Relaxed crystal structures

SbAs3Te6 (Cm), relaxed in PBEsol:
{"group": "Cm", "cell": {"a": 14.239, "b": 4.082, "c": 9.967, "beta": 96.75}, "sites": [["Sb", "2a", 0.205, 0, 0.145], ["As", "2a", 0.81, 0, 0.8615], ["As", "2a", 0.6233, 0, 0.4618], ["As", "2a", 0.3906, 0, 0.5622], ["Te", "2a", 0.0315, 0, 0.3093], ["Te", "2a", 0.9755, 0, 0.7216], ["Te", "2a", 0.7909, 0, 0.3623], ["Te", "2a", 0.2274, 0, 0.6691], ["Te", "2a", 0.3889, 0, 0.0367], ["Te", "2a", 0.6276, 0, 0.949]]}
